Relaxed point defects in Sr4Al6O12Se (I-43m)

Each is one defect in a periodic cell, named by the atoms that it adds and removes. Nearby atoms may have rearranged, and its site needn't be the most stable one. Unless it was free, the lattice is the bulk crystal's, which may come from another functional.

One interstitial O atom (Al24O49Se4Sr16, charge -1, atomic moments summing to 0.6 μB), loosely relaxed in r2SCAN:
93
Lattice="-9.318 -9.318 0 -9.318 0 -9.318 0 -9.318 -9.318" pbc="T T T"
Sr -16.841 -16.835 -16.838
Sr -11.189 -11.078 -16.765
O -7.964 -7.919 -14.399
O -10.951 -10.829 -14.281
Se -13.977 -14.102 -13.983
O -13.951 -9.323 -13.999
Al -11.91 -9.32 -13.987
Al -7.017 -9.321 -13.978
Al -9.422 -7.023 -14.009
Al -9.422 -11.616 -13.949
O -10.951 -7.812 -13.684
O -7.964 -10.723 -13.555
O -8.994 -6.143 -12.552
O -9.745 -12.546 -12.514
O -6.101 -8.914 -12.538
Sr -12.184 -12.091 -12.187
O -12.213 -9.644 -12.215
Sr -6.536 -6.478 -12.104
Al -13.971 -9.321 -11.896
Al -9.321 -4.662 -11.676
Al -9.32 -13.98 -11.633
Al -4.661 -9.321 -11.623
Sr -16.752 -11.089 -11.204
Sr -11.2 -7.553 -11.207
Sr -11.114 -16.838 -11.113
Sr -7.525 -11.124 -11.114
O -14.277 -10.826 -10.943
O -13.677 -7.812 -10.943
O -10.799 -4.966 -10.798
O -7.841 -4.357 -10.799
O -10.737 -14.445 -10.739
O -7.91 -13.514 -10.73
O -5.081 -10.723 -10.677
O -4.239 -7.918 -10.676
O -12.506 -12.541 -9.745
O -6.087 -6.143 -9.647
Al -13.945 -11.619 -9.417
Al -14.009 -7.02 -9.417
Al -11.631 -13.98 -9.322
Al -7.006 -13.979 -9.319
Se -9.314 -9.27 -9.318
Al -11.676 -4.659 -9.318
Al -6.964 -4.663 -9.319
Se -9.315 -0.061 -9.33
Al -4.689 -11.617 -9.219
Al -4.63 -7.023 -9.219
O -12.559 -6.134 -8.983
O -6.08 -3.188 -8.991
O -6.126 -12.544 -8.895
O -3.193 -6.097 -8.894
O -13.557 -10.725 -7.958
O -14.401 -7.918 -7.962
O -7.898 -14.443 -7.901
O -10.729 -13.52 -7.909
O -7.841 -4.969 -7.84
O -10.799 -4.354 -7.839
O -4.356 -10.831 -7.689
O -4.959 -7.814 -7.69
Sr -11.113 -11.128 -7.526
Sr -7.435 -7.557 -7.44
Al -9.316 -13.979 -7.007
Al -13.978 -9.32 -7.015
Al -9.32 -4.659 -6.962
Al -4.651 -9.321 -6.733
Sr -6.449 -12.094 -6.454
Sr -12.112 -6.467 -6.526
Sr -2.872 -6.545 -6.45
Sr -6.532 -2.848 -6.534
O -6.419 -9.644 -6.423
O -2.88 -8.994 -6.442
O -8.894 -12.539 -6.133
O -12.539 -8.907 -6.1
O -9.654 -6.134 -6.08
O -0.428 -6.095 -6.127
O -8.989 -3.18 -6.085
O -6.1 -0.41 -6.099
O -10.68 -10.723 -5.083
O -7.696 -7.814 -4.964
Al -9.222 -11.618 -4.694
Al -11.624 -9.319 -4.661
Al -6.741 -9.321 -4.667
Se -4.656 -4.535 -4.657
Al -9.221 -7.021 -4.629
O -7.696 -10.826 -4.361
O -10.678 -7.917 -4.239
O -8.889 -6.099 -3.191
O -0.334 -3.187 -3.242
O -3.219 -0.41 -3.219
O -6.408 -9 -2.912
Sr -6.446 -6.548 -2.875
Sr -2.793 -2.851 -2.795
O -6.128 -6.096 -0.433
O -3.235 -3.181 -0.335

One interstitial Se atom (Al24O48Se5Sr16, charge -2), loosely relaxed in r2SCAN:
93
Lattice="-9.318 -9.318 0 -9.318 0 -9.318 0 -9.318 -9.318" pbc="T T T"
Sr -16.965 -17.064 -17.046
Sr -10.911 -10.991 -17.04
O -7.855 -7.787 -14.458
O -10.85 -10.789 -14.449
Al -9.37 -11.61 -13.987
Al -11.675 -9.319 -13.954
Al -7.029 -9.263 -13.988
Al -9.324 -6.963 -13.958
Se -14.104 -13.848 -13.832
O -10.721 -7.921 -13.584
O -8.027 -10.609 -13.493
O -9.727 -12.59 -12.57
O -6.048 -8.9 -12.575
O -12.326 -9.704 -12.36
O -8.94 -6.316 -12.361
Sr -12.116 -12.15 -12.129
Sr -6.492 -6.514 -12.128
Al -9.315 -4.763 -11.65
Al -9.371 -14.007 -11.59
Al -13.875 -9.318 -11.649
Al -4.637 -9.266 -11.592
Sr -16.398 -11.552 -11.533
Sr -11.054 -7.577 -11.182
Sr -7.503 -11.143 -11.125
Sr -10.906 -17.062 -10.978
O -10.853 -14.468 -10.77
O -14.225 -10.768 -10.75
O -13.585 -7.817 -10.791
O -4.174 -7.792 -10.759
O -10.803 -5.05 -10.771
O -7.847 -4.42 -10.775
O -8.025 -13.514 -10.592
O -5.128 -10.621 -10.603
Se -18.076 -9.957 -9.912
O -12.325 -12.377 -9.684
O -6.263 -6.315 -9.681
Al -11.676 -13.973 -9.299
Al -13.875 -11.667 -9.3
Al -4.637 -11.612 -9.25
Se -9.311 -9.33 -9.31
Al -14.01 -6.973 -9.315
Al -4.667 -6.961 -9.293
Al -6.971 -4.761 -9.307
Al -11.666 -4.629 -9.306
Al -7.03 -14.01 -9.246
O -5.926 -3.394 -9.016
O -6.047 -12.597 -8.884
O -12.628 -6.014 -8.831
O -3.621 -5.698 -8.774
Se -1.298 -8.007 -8.004
O -10.721 -13.601 -7.9
O -14.4 -7.94 -7.921
O -5.037 -7.907 -7.887
O -10.722 -4.245 -7.894
O -7.855 -14.475 -7.768
O -13.586 -10.809 -7.799
O -4.177 -10.779 -7.776
O -7.843 -5.047 -7.815
Sr -11.056 -11.2 -7.559
Sr -7.443 -7.572 -7.558
Al -14.009 -9.334 -6.954
Al -9.307 -4.626 -6.952
Al -9.324 -13.976 -6.944
Al -4.668 -9.314 -6.943
Sr -6.433 -2.884 -6.588
Sr -6.49 -12.149 -6.497
Sr -12.225 -6.399 -6.383
O -8.938 -12.379 -6.296
O -6.262 -9.702 -6.293
Sr -2.963 -6.361 -6.342
O -8.869 -3.157 -6.105
O -6.164 -0.445 -6.108
O -12.624 -8.849 -5.999
O -9.776 -6.015 -5.996
O -3.615 -8.798 -5.687
O -0.533 -5.7 -5.681
O -10.809 -10.796 -5.031
O -7.836 -7.827 -5.028
Al -9.316 -11.668 -4.744
Al -6.971 -9.322 -4.742
Al -11.667 -9.327 -4.613
Al -9.305 -6.971 -4.608
Se -4.83 -4.485 -4.457
O -7.855 -10.784 -4.397
O -10.715 -7.92 -4.228
O -5.926 -9.031 -3.374
O -0.292 -3.399 -3.381
O -8.873 -6.129 -3.134
O -3.194 -0.436 -3.139
Sr -6.431 -6.6 -2.87
Sr -2.706 -2.871 -2.854
O -6.169 -6.132 -0.427
O -3.194 -3.157 -0.421

One interstitial Se atom (Al24O48Se5Sr16, charge -1, atomic moments summing to 0.6 μB), loosely relaxed in r2SCAN:
93
Lattice="-9.318 -9.318 0 -9.318 0 -9.318 0 -9.318 -9.318" pbc="T T T"
Sr -16.851 -16.951 -16.932
Sr -11.015 -11.103 -16.929
O -10.848 -10.808 -14.419
O -7.833 -7.788 -14.422
Al -9.356 -11.621 -13.981
Al -7.017 -9.279 -13.982
Se -14.065 -13.887 -13.87
Al -11.666 -9.333 -13.946
Al -9.309 -6.972 -13.949
O -10.702 -7.939 -13.586
O -8.002 -10.634 -13.501
O -9.721 -12.585 -12.565
O -6.053 -8.908 -12.569
O -12.372 -9.711 -12.382
O -8.932 -6.266 -12.384
Sr -12.129 -12.17 -12.149
Sr -6.473 -6.503 -12.149
Al -9.357 -14.001 -11.602
Al -13.898 -9.311 -11.638
Al -4.641 -9.282 -11.604
Al -9.326 -4.739 -11.639
Sr -16.503 -11.446 -11.428
Sr -11.062 -7.572 -11.174
Sr -11.015 -16.948 -11.089
Sr -7.523 -11.122 -11.101
O -10.851 -14.437 -10.79
O -13.578 -7.809 -10.798
O -4.202 -7.796 -10.78
O -10.818 -5.061 -10.784
O -14.278 -10.744 -10.725
O -7.882 -4.361 -10.74
O -8.003 -13.522 -10.615
O -5.119 -10.644 -10.626
O -12.373 -12.401 -9.691
Se -18.216 -9.764 -9.747
O -6.236 -6.265 -9.691
Al -11.667 -13.965 -9.314
Al -7.018 -14.002 -9.261
Al -13.898 -11.656 -9.292
Al -4.641 -11.623 -9.265
Se -9.322 -9.314 -9.298
Al -13.999 -6.974 -9.321
Al -4.674 -6.971 -9.309
Al -6.981 -4.738 -9.297
Al -11.666 -4.64 -9.315
O -5.975 -3.345 -8.989
O -6.053 -12.588 -8.893
O -12.623 -6.018 -8.838
O -3.514 -5.806 -8.8
Se -1.178 -8.136 -8.123
O -10.7 -13.604 -7.922
O -14.378 -7.942 -7.923
O -5.035 -7.928 -7.908
O -10.711 -4.262 -7.907
O -7.832 -14.44 -7.768
O -13.578 -10.816 -7.79
O -4.204 -10.8 -7.778
O -7.831 -5.057 -7.8
Sr -11.063 -11.193 -7.555
Sr -7.449 -7.569 -7.552
Al -9.309 -13.967 -6.953
Al -13.998 -9.339 -6.955
Al -4.675 -9.33 -6.952
Al -9.301 -4.637 -6.954
Sr -6.431 -2.886 -6.552
Sr -6.473 -12.17 -6.487
Sr -12.213 -6.417 -6.4
Sr -2.915 -6.412 -6.391
O -8.931 -12.403 -6.246
O -6.237 -9.712 -6.245
O -8.885 -3.158 -6.113
O -6.162 -0.432 -6.114
O -12.621 -8.856 -6.002
O -9.774 -6.019 -6
O -3.513 -8.823 -5.788
O -0.507 -5.806 -5.788
O -10.822 -10.807 -5.043
O -7.827 -7.816 -5.039
Al -9.327 -11.658 -4.72
Al -6.982 -9.315 -4.72
Al -11.666 -9.335 -4.623
Al -9.299 -6.973 -4.62
Se -4.749 -4.573 -4.551
O -7.887 -10.755 -4.341
O -10.707 -7.93 -4.246
O -5.976 -9.009 -3.326
O -0.32 -3.346 -3.327
O -8.887 -6.134 -3.139
O -3.188 -0.428 -3.142
Sr -6.432 -6.571 -2.869
Sr -2.752 -2.882 -2.864
O -6.164 -6.135 -0.414
O -3.188 -3.159 -0.411

One interstitial Sr atom (Al24O48Se4Sr17, charge +2), loosely relaxed in r2SCAN:
93
Lattice="-9.318 -9.318 0 -9.318 0 -9.318 0 -9.318 -9.318" pbc="T T T"
Sr -16.533 -16.855 -16.869
Sr -11.106 -11.418 -16.867
O -10.732 -10.644 -14.525
O -8.001 -7.91 -14.532
Se -13.894 -14.061 -14.056
Al -9.367 -11.623 -14.004
Al -11.667 -9.273 -13.991
Al -7.018 -9.272 -14.007
Al -9.365 -6.972 -13.987
O -7.886 -10.752 -13.647
O -10.781 -7.859 -13.481
O -12.63 -9.799 -12.659
O -9.783 -12.524 -12.552
O -6.114 -8.853 -12.557
O -8.836 -6.02 -12.648
Sr -12.276 -12.215 -12.149
Sr -6.416 -6.362 -12.145
Al -13.989 -9.338 -11.672
Al -9.296 -4.653 -11.671
Al -9.355 -13.968 -11.636
Al -4.675 -9.284 -11.637
Sr -11.131 -16.828 -11.374
Sr -16.774 -11.182 -11.166
Sr -7.47 -11.173 -11.199
Sr -11.085 -7.55 -11.038
O -13.547 -7.867 -10.852
O -14.324 -10.783 -10.759
O -10.768 -5.089 -10.848
O -7.852 -4.312 -10.761
O -10.753 -14.451 -10.688
O -7.892 -13.602 -10.74
O -5.045 -10.744 -10.737
O -4.193 -7.883 -10.692
O -12.69 -12.725 -9.753
O -5.914 -5.948 -9.749
Se -18.573 -9.388 -9.409
Se -9.263 -9.377 -9.359
Al -13.928 -7.014 -9.387
Al -11.625 -4.707 -9.386
Al -11.663 -14.021 -9.266
Al -7.012 -13.992 -9.274
Al -14.008 -11.686 -9.303
Al -4.653 -11.63 -9.275
Al -4.618 -6.978 -9.265
Al -6.953 -4.628 -9.302
O -12.479 -6.158 -8.996
O -6.219 -3.101 -8.901
O -6.072 -12.572 -8.829
O -3.103 -6.219 -8.686
O -14.23 -7.959 -7.961
O -10.682 -4.402 -7.96
O -7.991 -14.502 -7.9
O -13.53 -10.85 -7.853
O -4.147 -10.656 -7.895
O -7.792 -5.105 -7.854
O -10.81 -13.501 -7.837
O -5.141 -7.833 -7.839
Sr -1.509 -7.793 -7.679
Sr -11.075 -11.049 -7.516
Sr -7.591 -7.56 -7.519
Al -9.377 -13.997 -6.969
Al -13.912 -9.379 -7.011
Al -4.638 -9.262 -6.97
Al -9.263 -4.723 -7.011
Sr -12.099 -6.541 -6.554
Sr -6.572 -2.749 -6.453
Sr -6.449 -12.179 -6.36
O -12.458 -8.982 -6.159
O -9.66 -6.179 -6.16
O -3.186 -8.651 -6.127
O -0.672 -6.121 -6.112
O -9.007 -3.235 -6.132
O -6.085 -0.313 -6.135
O -8.875 -12.642 -6.021
O -5.983 -9.76 -6.007
Sr -3.333 -5.985 -6.027
O -10.773 -10.84 -5.054
O -7.799 -7.865 -5.059
Al -11.628 -9.371 -4.69
Al -9.27 -7.011 -4.693
Al -9.306 -11.679 -4.635
Al -6.959 -9.329 -4.631
O -10.687 -7.953 -4.351
O -7.848 -10.788 -4.3
Se -5.001 -4.315 -4.307
O -8.992 -6.108 -3.224
O -3.214 -0.33 -3.222
O -6.176 -8.941 -3.129
O -0.376 -3.153 -3.138
Sr -6.565 -6.493 -2.763
Sr -2.821 -2.757 -2.764
O -6.105 -6.14 -0.321
O -3.184 -3.214 -0.324

One interstitial Sr atom (Al24O48Se4Sr17, charge +1, atomic moments summing to 0.2 μB), loosely relaxed in r2SCAN:
93
Lattice="-9.318 -9.318 0 -9.318 0 -9.318 0 -9.318 -9.318" pbc="T T T"
Sr -16.539 -16.842 -16.854
Sr -11.119 -11.413 -16.852
O -10.746 -10.665 -14.509
O -7.977 -7.894 -14.513
Se -13.893 -14.062 -14.057
Al -9.367 -11.625 -14
Al -11.666 -9.274 -13.997
Al -7.016 -9.272 -14.002
Al -9.364 -6.973 -13.994
O -7.888 -10.751 -13.645
O -10.761 -7.879 -13.475
O -12.63 -9.796 -12.662
O -8.84 -6.018 -12.653
O -6.113 -8.861 -12.551
O -9.776 -12.525 -12.546
Sr -12.269 -12.212 -12.155
Sr -6.42 -6.371 -12.151
Al -13.988 -9.34 -11.676
Al -9.295 -4.652 -11.676
Al -9.361 -13.972 -11.634
Al -4.67 -9.278 -11.635
Sr -11.133 -16.826 -11.373
Sr -16.772 -11.183 -11.167
Sr -7.463 -11.179 -11.197
Sr -11.089 -7.545 -11.047
O -14.325 -10.789 -10.77
O -13.548 -7.876 -10.843
O -10.759 -5.087 -10.84
O -7.846 -4.312 -10.772
O -10.776 -14.449 -10.709
O -7.901 -13.61 -10.734
O -5.035 -10.735 -10.731
O -4.195 -7.859 -10.714
O -12.683 -12.713 -9.756
O -5.926 -5.955 -9.753
Se -18.563 -9.392 -9.399
Se -9.262 -9.376 -9.36
Al -13.927 -7.014 -9.384
Al -11.625 -4.709 -9.382
Al -11.665 -14.019 -9.269
Al -7.01 -13.991 -9.273
Al -14.008 -11.686 -9.309
Al -4.653 -11.631 -9.273
Al -4.621 -6.976 -9.269
Al -6.953 -4.629 -9.308
O -12.471 -6.167 -8.995
O -6.221 -3.099 -8.909
O -6.082 -12.56 -8.846
O -3.125 -6.198 -8.677
O -14.231 -7.949 -7.951
O -7.959 -14.488 -7.877
O -10.77 -13.489 -7.875
O -13.537 -10.841 -7.864
O -4.16 -10.687 -7.873
O -5.152 -7.873 -7.877
O -7.8 -5.098 -7.864
O -10.692 -4.403 -7.949
Sr -1.525 -7.784 -7.709
Sr -11.083 -11.062 -7.512
Sr -7.577 -7.552 -7.515
Al -9.37 -14.001 -6.971
Al -13.916 -9.376 -7.011
Al -4.635 -9.269 -6.972
Al -9.265 -4.721 -7.01
Sr -12.102 -6.54 -6.551
Sr -6.571 -2.752 -6.457
Sr -6.446 -12.184 -6.37
O -12.458 -8.983 -6.163
O -9.659 -6.181 -6.165
O -3.187 -8.654 -6.129
O -0.669 -6.124 -6.118
O -9.004 -3.237 -6.127
O -6.085 -0.317 -6.13
O -8.873 -12.646 -6.019
O -5.983 -9.762 -6.007
Sr -3.339 -5.978 -5.977
O -10.759 -10.828 -5.055
O -7.81 -7.878 -5.057
Al -11.628 -9.367 -4.693
Al -9.273 -7.011 -4.695
Al -9.301 -11.681 -4.635
Al -6.957 -9.334 -4.632
O -10.701 -7.938 -4.358
O -7.838 -10.799 -4.299
Se -5.017 -4.303 -4.286
O -8.993 -6.109 -3.226
O -3.212 -0.328 -3.224
O -6.182 -8.943 -3.124
O -0.373 -3.145 -3.131
Sr -6.568 -6.499 -2.759
Sr -2.816 -2.752 -2.758
O -6.099 -6.134 -0.323
O -3.189 -3.22 -0.324

O in place of one Sr atom (Al24O49Se4Sr15, charge -2), loosely relaxed in r2SCAN:
92
Lattice="-9.318 -9.318 0 -9.318 0 -9.318 0 -9.318 -9.318" pbc="T T T"
Sr -11.082 -10.953 -16.889
O -10.702 -10.735 -14.406
O -7.833 -7.821 -14.198
Al -9.272 -11.644 -13.983
Al -11.618 -9.314 -13.97
Al -9.302 -6.968 -13.967
Se -14.03 -13.875 -13.87
Al -6.963 -9.277 -13.934
O -7.85 -10.748 -13.543
O -10.748 -7.876 -13.547
O -9.728 -12.573 -12.573
O -12.531 -9.753 -12.55
O -8.985 -6.11 -12.463
O -6.169 -8.916 -12.402
Sr -12.127 -12.166 -12.166
Sr -6.543 -6.483 -12.206
Al -9.273 -13.984 -11.644
Al -13.934 -9.268 -11.637
Al -4.665 -9.285 -11.629
Al -9.29 -4.636 -11.612
Sr -16.573 -11.293 -11.294
Sr -7.436 -11.098 -11.097
Sr -11.07 -7.413 -11.106
Sr -11.081 -16.891 -10.955
O -13.542 -7.799 -10.795
O -7.785 -4.303 -10.796
O -10.704 -14.408 -10.736
O -7.851 -13.546 -10.748
O -14.313 -10.68 -10.681
O -5.004 -10.728 -10.729
O -4.201 -7.86 -10.747
O -10.703 -4.99 -10.684
O -12.531 -12.55 -9.753
O -6.093 -6.126 -9.708
Al -11.618 -13.97 -9.314
Al -6.963 -13.935 -9.277
Al -13.934 -11.637 -9.269
Al -4.665 -11.63 -9.286
Se -9.346 -9.313 -9.316
Al -4.635 -6.985 -9.311
Al -13.928 -6.948 -9.289
Al -6.968 -4.679 -9.302
Al -11.626 -4.627 -9.258
O -1.213 -9.088 -9.09
O -6.17 -12.402 -8.918
O -12.416 -6.132 -8.894
O -3.211 -6.077 -8.884
O -6.068 -3.233 -8.901
O -10.746 -13.547 -7.878
O -4.201 -10.748 -7.861
O -14.202 -7.869 -7.869
O -5.062 -7.879 -7.878
O -7.931 -5.116 -7.918
O -7.831 -14.199 -7.82
O -13.542 -10.794 -7.801
O -10.766 -4.15 -7.819
Sr -7.504 -7.535 -7.537
Sr -11.072 -11.107 -7.413
Al -9.3 -13.967 -6.968
Al -4.635 -9.312 -6.985
Al -9.321 -4.631 -6.968
Al -13.928 -9.288 -6.949
Sr -6.544 -12.205 -6.484
Sr -12.258 -6.447 -6.447
Sr -2.819 -6.44 -6.439
Sr -6.35 -2.798 -6.391
O -8.984 -12.463 -6.11
O -6.091 -9.71 -6.124
O -12.416 -8.893 -6.132
O -3.21 -8.886 -6.078
O -9.772 -6.053 -6.053
O -8.794 -3.217 -6.089
O -0.504 -5.954 -5.955
O -5.906 -0.465 -5.9
O -7.928 -7.915 -5.117
O -10.706 -10.687 -4.99
Al -6.967 -9.301 -4.679
Al -9.29 -11.612 -4.636
Al -11.626 -9.258 -4.628
Al -9.319 -6.968 -4.632
Se -4.573 -4.633 -4.624
O -7.788 -10.792 -4.302
O -10.762 -7.821 -4.151
O -3.326 -0.389 -3.31
O -6.068 -8.899 -3.232
O -8.793 -6.09 -3.216
O -0.317 -3.198 -3.197
Sr -6.346 -6.386 -2.803
Sr -2.776 -2.731 -2.732
Se -0.577 -0.992 -0.996
O -5.906 -5.9 -0.467
O -3.328 -3.312 -0.392

O in place of one Sr atom (Al24O49Se4Sr15, charge -4), relaxed in r2SCAN:
92
Lattice="-9.318 -9.318 0 -9.318 0 -9.318 0 -9.318 -9.318" pbc="T T T"
Sr -11.011 -10.564 -17.039
O -10.757 -10.774 -14.414
O -7.755 -7.781 -14.228
Al -9.282 -11.625 -13.993
Al -9.257 -6.98 -13.975
Se -14.043 -13.869 -13.874
Al -11.644 -9.35 -13.915
Al -6.956 -9.278 -13.943
O -10.685 -7.939 -13.637
O -7.939 -10.655 -13.472
O -9.719 -12.611 -12.611
O -12.368 -9.738 -12.364
O -6.114 -8.928 -12.436
O -8.99 -6.277 -12.37
Sr -12.073 -12.191 -12.217
Sr -6.517 -6.519 -12.208
Al -9.282 -4.718 -11.655
Al -9.269 -13.995 -11.633
Al -13.882 -9.258 -11.629
Al -4.622 -9.271 -11.618
Sr -16.497 -11.381 -11.361
Sr -11.043 -7.45 -11.176
Sr -7.422 -11.059 -11.067
O -7.773 -4.358 -10.852
O -13.544 -7.745 -10.83
O -10.711 -14.42 -10.74
O -7.895 -13.481 -10.699
O -5.025 -10.653 -10.655
O -4.192 -7.83 -10.745
O -10.687 -4.997 -10.674
O -14.322 -10.611 -10.632
Sr -11.015 -17.02 -10.467
O -12.398 -12.389 -9.785
O -6.22 -6.25 -9.715
Al -11.637 -13.905 -9.349
Al -6.954 -13.933 -9.286
Al -13.885 -11.622 -9.289
Al -4.623 -11.61 -9.269
Se -9.335 -9.292 -9.297
Al -4.678 -6.971 -9.309
Al -13.93 -6.933 -9.295
Al -6.963 -4.719 -9.347
Al -11.602 -4.595 -9.239
O -5.967 -3.321 -8.999
O -6.117 -12.426 -8.932
O -3.455 -5.812 -8.938
O -12.454 -6.075 -8.849
O -1.894 -8.299 -8.231
O -10.706 -13.578 -7.928
O -14.202 -7.937 -7.929
O -5.07 -7.859 -7.862
O -7.883 -5.047 -7.906
O -7.784 -14.205 -7.807
O -13.553 -10.844 -7.767
O -4.202 -10.751 -7.815
O -10.741 -4.147 -7.797
Sr -7.5 -7.52 -7.507
Sr -11.047 -11.132 -7.416
Al -9.273 -13.942 -6.986
Al -4.686 -9.306 -6.968
Al -9.284 -4.573 -6.958
Al -13.939 -9.317 -6.943
Sr -2.634 -6.713 -6.688
Sr -6.515 -12.198 -6.522
Sr -6.273 -2.883 -6.468
Sr -12.162 -6.445 -6.406
O -8.983 -12.35 -6.268
O -6.244 -9.7 -6.266
O -12.447 -8.903 -6.099
O -8.711 -3.182 -6.068
O -9.682 -6.012 -6.03
O -0.417 -5.865 -5.882
O -5.937 -0.518 -5.92
O -3.512 -8.929 -5.765
O -7.932 -7.936 -5.058
O -10.652 -10.648 -4.975
Al -9.261 -11.646 -4.702
Al -6.964 -9.342 -4.718
Al -11.605 -9.236 -4.596
Al -9.304 -6.951 -4.588
Se -4.539 -4.61 -4.612
O -7.738 -10.865 -4.34
O -10.799 -7.747 -4.203
O -0.32 -3.483 -3.482
O -5.953 -8.955 -3.338
O -3.301 -0.43 -3.295
O -8.714 -6.067 -3.204
Sr -6.276 -6.435 -2.863
Sr -2.601 -2.727 -2.729
Se -0.364 -1.075 -1.099
O -5.928 -5.914 -0.496
O -3.288 -3.276 -0.419

O in place of one Sr atom (Al24O49Se4Sr15, charge -1, atomic moments summing to 0.7 μB), loosely relaxed in r2SCAN:
92
Lattice="-9.318 -9.318 0 -9.318 0 -9.318 0 -9.318 -9.318" pbc="T T T"
Sr -11.125 -11.051 -16.796
O -10.708 -10.736 -14.375
O -7.836 -7.828 -14.179
Al -9.264 -11.635 -13.976
Al -11.614 -9.3 -13.96
Al -9.303 -6.965 -13.983
Al -6.957 -9.28 -13.939
Se -14.072 -13.797 -13.795
O -7.841 -10.749 -13.535
O -10.747 -7.864 -13.538
O -9.707 -12.575 -12.575
O -12.519 -9.728 -12.536
O -8.982 -6.054 -12.515
O -6.11 -8.912 -12.44
Sr -6.565 -6.499 -12.207
Sr -12.098 -12.136 -12.135
Al -9.265 -13.976 -11.635
Al -13.926 -9.255 -11.628
Al -4.64 -9.299 -11.62
Al -9.314 -4.623 -11.611
Sr -16.418 -11.436 -11.436
Sr -11.126 -16.795 -11.053
Sr -7.45 -11.097 -11.097
Sr -11.08 -7.435 -11.11
O -5.016 -10.755 -10.756
O -13.539 -7.787 -10.79
O -7.821 -4.32 -10.764
O -10.709 -14.375 -10.736
O -7.842 -13.535 -10.749
O -14.279 -10.673 -10.673
O -4.193 -7.877 -10.725
O -10.737 -5.012 -10.713
O -12.521 -12.536 -9.727
O -6.087 -6.124 -9.71
Al -11.614 -13.959 -9.3
Al -6.957 -13.94 -9.281
Al -13.927 -11.628 -9.255
Al -4.638 -11.62 -9.301
Se -9.316 -9.318 -9.315
Al -4.631 -6.979 -9.303
Al -13.942 -6.943 -9.286
Al -6.966 -4.684 -9.288
Al -11.623 -4.615 -9.274
O -1.247 -9.175 -9.175
O -6.109 -12.441 -8.914
O -12.464 -6.076 -8.879
O -3.187 -6.087 -8.9
O -6.071 -3.223 -8.928
O -10.747 -13.538 -7.864
O -4.194 -10.725 -7.878
O -14.195 -7.864 -7.864
O -5.047 -7.86 -7.859
O -7.908 -5.104 -7.886
O -7.835 -14.178 -7.828
O -13.541 -10.791 -7.786
O -10.753 -4.162 -7.833
Sr -7.496 -7.534 -7.535
Sr -11.081 -11.11 -7.434
Al -9.303 -13.982 -6.965
Al -4.631 -9.303 -6.978
Al -9.315 -4.63 -6.961
Al -13.942 -9.286 -6.943
Sr -6.565 -12.207 -6.5
Sr -12.283 -6.445 -6.445
Sr -2.848 -6.434 -6.431
Sr -6.366 -2.806 -6.409
O -8.982 -12.515 -6.054
O -6.086 -9.711 -6.123
O -12.462 -8.88 -6.079
O -3.186 -8.902 -6.088
O -8.832 -3.178 -6.115
O -9.784 -6.034 -6.034
O -0.515 -6.003 -6.003
O -5.933 -0.477 -5.923
O -7.906 -7.884 -5.105
O -10.741 -10.717 -5.009
Al -6.966 -9.288 -4.683
Se -4.637 -4.644 -4.653
Al -9.315 -11.611 -4.623
Al -11.624 -9.274 -4.616
Al -9.315 -6.961 -4.631
O -7.824 -10.762 -4.319
O -10.752 -7.834 -4.164
O -6.07 -8.928 -3.223
O -8.832 -6.115 -3.179
O -3.228 -0.402 -3.216
O -0.341 -3.131 -3.13
Sr -6.366 -6.41 -2.806
Sr -2.866 -2.828 -2.83
Se -0.503 -0.991 -0.996
O -5.934 -5.925 -0.477
O -3.225 -3.214 -0.404
